Relaxed point defects in TiYGe (P4/nmm)

Each is one defect in a periodic cell, named by the atoms that it adds and removes. Nearby atoms may have rearranged, and its site needn't be the most stable one. Unless it was free, the lattice is the bulk crystal's, which may come from another functional.

One Y vacancy (Ge16Ti16Y15, net moment 4.4 μB), relaxed in PBEsol:
47
Lattice="0 -8.0218 7.5886 -8.0218 0 7.5886 -16.0435 -16.0435 15.1773" pbc="T T T"
Y -3.008 -3.008 4.972
Ge -5 -5 5.753
Ti -4.994 -7.019 7.533
Ti -7.019 -4.994 7.533
Ti -1.019 -7.019 7.581
Ti -7.019 -1.019 7.581
Ge -7.019 -7.019 9.339
Ge -3.009 -7.019 9.432
Ge -7.019 -3.009 9.432
Y -9.015 -9.015 10.196
Y -5.023 -9.015 10.196
Y -9.015 -5.023 10.196
Y -7.019 -7.019 12.535
Y -11.03 -11.03 12.56
Y -7.019 -11.018 12.575
Y -11.018 -7.019 12.575
Ge -13.039 -13.039 13.343
Ge -9.038 -13.022 13.341
Ge -13.022 -9.038 13.341
Ge -9.021 -9.021 13.343
Ti -9.044 -15.041 15.122
Ti -15.041 -9.044 15.122
Ti -13.019 -15.041 15.17
Ti -15.041 -13.019 15.17
Ti -11.03 -13.029 15.182
Ti -13.029 -11.03 15.182
Ti -9.031 -11.03 15.182
Ti -11.03 -9.031 15.182
Ge -15.041 -15.041 16.91
Ge -11.029 -15.041 17.021
Ge -15.041 -11.029 17.021
Ge -11.03 -11.03 17.032
Y -17.014 -17.014 17.814
Y -13.068 -17.014 17.814
Y -17.014 -13.068 17.814
Y -13.068 -13.068 17.814
Y -15.041 -19.064 20.164
Y -19.064 -15.041 20.164
Ge -17.043 -21.06 20.932
Ge -17.06 -17.06 20.93
Ge -21.06 -17.043 20.932
Ti -19.052 -21.05 22.771
Ti -21.05 -19.052 22.771
Ti -17.053 -19.051 22.771
Ti -19.051 -17.053 22.771
Ge -19.052 -19.052 24.621
Y -21.067 -21.067 25.373

One Ti vacancy (Ge16Ti15Y16), relaxed in PBEsol:
47
Lattice="0 -8.0218 7.5886 -8.0218 0 7.5886 -16.0435 -16.0435 15.1773" pbc="T T T"
Y -2.987 -3.025 4.98
Ge -5.014 -5.012 5.74
Ge -5.014 -1.067 5.703
Ti -5.014 -7.019 7.589
Ti -7.015 -5.018 7.589
Ti -3.013 -5.018 7.589
Ti -5.014 -3.009 7.572
Ge -7.021 -7.019 9.437
Ge -3.007 -7.019 9.437
Ge -7.004 -2.97 9.4
Y -9.007 -9.045 10.197
Y -5.014 -9.032 10.196
Y -9.007 -4.993 10.197
Y -11.009 -11.013 12.568
Y -7.04 -11.047 12.568
Y -11.022 -7.019 12.57
Y -6.96 -7.019 12.573
Ge -13.035 -12.971 13.292
Ge -13.035 -9.026 13.329
Ge -9.062 -13.051 13.366
Ge -8.987 -9.009 13.366
Ti -9.023 -15.041 15.194
Ti -14.955 -13.121 15.177
Ti -11.115 -13.121 15.177
Ti -13.035 -11.029 15.161
Ti -9.024 -11.03 15.177
Ti -15.036 -9.02 15.177
Ti -11.034 -9.02 15.177
Ge -15.025 -11.068 16.989
Ge -11.045 -11.068 16.989
Ge -15.105 -15.041 17.063
Ge -10.965 -15.041 17.063
Y -17.063 -17.067 17.786
Y -13.035 -16.987 17.781
Y -13.035 -13.094 17.781
Y -17.063 -13.014 17.786
Y -15.062 -19.035 20.157
Y -19.111 -15.041 20.162
Y -15.049 -15.041 20.158
Ge -17.008 -21.072 20.954
Ge -17.084 -17.031 20.954
Ti -17.047 -23.063 22.782
Ti -17.046 -19.052 22.766
Ti -22.977 -16.961 22.766
Ti -19.137 -16.961 22.766
Ge -19.067 -19.014 24.577
Y -21.057 -21.049 25.373

One Ge vacancy (Ge15Ti16Y16, net moment 1.1 μB), relaxed in PBEsol:
47
Lattice="0 -8.0218 7.5886 -8.0218 0 7.5886 -16.0435 -16.0435 15.1773" pbc="T T T"
Y -3.008 -3.008 4.974
Ge -5.008 -5.008 5.763
Ti -5.014 -7.019 7.595
Ti -0.991 -7.019 7.575
Ti -7.019 -5.014 7.595
Ti -7.019 -0.991 7.575
Ge -7.019 -7.019 9.443
Ge -2.982 -7.019 9.44
Ge -7.019 -2.982 9.44
Y -9.029 -9.029 10.201
Y -5.009 -9.029 10.201
Y -9.029 -5.009 10.201
Y -11.03 -11.03 12.562
Y -7.019 -11.042 12.561
Y -11.042 -7.019 12.561
Y -7.019 -7.019 12.578
Ge -13.038 -13.038 13.321
Ge -9.022 -9.022 13.321
Ge -9.03 -13.03 13.352
Ge -13.03 -9.03 13.352
Ti -13.047 -15.041 15.164
Ti -9.024 -15.041 15.184
Ti -15.041 -13.047 15.164
Ti -11.045 -13.04 15.176
Ti -13.04 -11.045 15.176
Ti -9.02 -11.015 15.176
Ti -15.041 -9.024 15.184
Ti -11.015 -9.02 15.176
Ge -11.056 -15.041 17.029
Ge -15.041 -11.056 17.029
Ge -11.03 -11.03 17.016
Y -17.06 -17.06 17.783
Y -13.021 -17.06 17.783
Y -17.06 -13.021 17.783
Y -13.021 -13.021 17.783
Y -15.041 -19.039 20.149
Y -19.039 -15.041 20.149
Y -15.041 -15.041 20.198
Ge -17.044 -21.06 20.91
Ge -17.051 -17.051 20.941
Ge -21.06 -17.044 20.91
Ti -19.037 -21.062 22.764
Ti -17.042 -19.067 22.764
Ti -21.062 -19.037 22.764
Ti -19.067 -17.042 22.764
Ge -19.052 -19.052 24.604
Y -21.052 -21.052 25.378
